Relaxed structures: Pnma SrRuO3(010) on P4/mmm FePt(001)

1 cell of SrRuO3(010) on 4 of FePt(001), with [001] along [100]; the film is strained by −1.4% and −2.0% in the plane and +1.9% along its normal. The learned potential PET-MAD placed the film on the substrate, for up to three pairs of terminations. DFT then relaxed up to 6 Å on each side of the interface, with the rest of the substrate held and the rest of the film rigid, and the same atoms of each slab alone.

The strained slab of Pnma SrRuO3(010) alone (18 O, 6 Ru and 6 Sr atoms), relaxed in r2SCAN+rVV10:
30
Lattice="5.4544 0 0 0 5.4544 0 0 0 24" pbc="T T F"
O 2.587 2.57 6.965
O 2.865 5.297 6.965
Ru 4.04 1.347 7.259
Ru 1.412 4.074 7.259
O 0.117 0.099 7.4
O 5.335 2.826 7.4
Sr 1.319 1.45 9.095
Sr 4.133 4.177 9.095
O 3.767 1.324 9.184
O 1.685 4.051 9.184
O 0.208 0.176 10.914
O 5.243 2.903 10.914
Ru 4.1 1.33 11.164
Ru 1.352 4.058 11.164
O 2.515 2.484 11.362
O 2.937 5.212 11.362
Sr 1.38 1.2 13.114
O 4.391 1.342 13.114
Sr 4.071 3.927 13.114
O 1.061 4.069 13.114
O 2.567 2.526 14.884
O 2.884 5.253 14.884
Ru 4.089 1.322 15.113
Ru 1.362 4.049 15.113
O 0.157 0.118 15.343
O 5.295 2.845 15.343
O 3.788 1.302 17.113
Sr 1.344 1.444 17.113
O 1.664 4.029 17.113
Sr 4.107 4.171 17.113
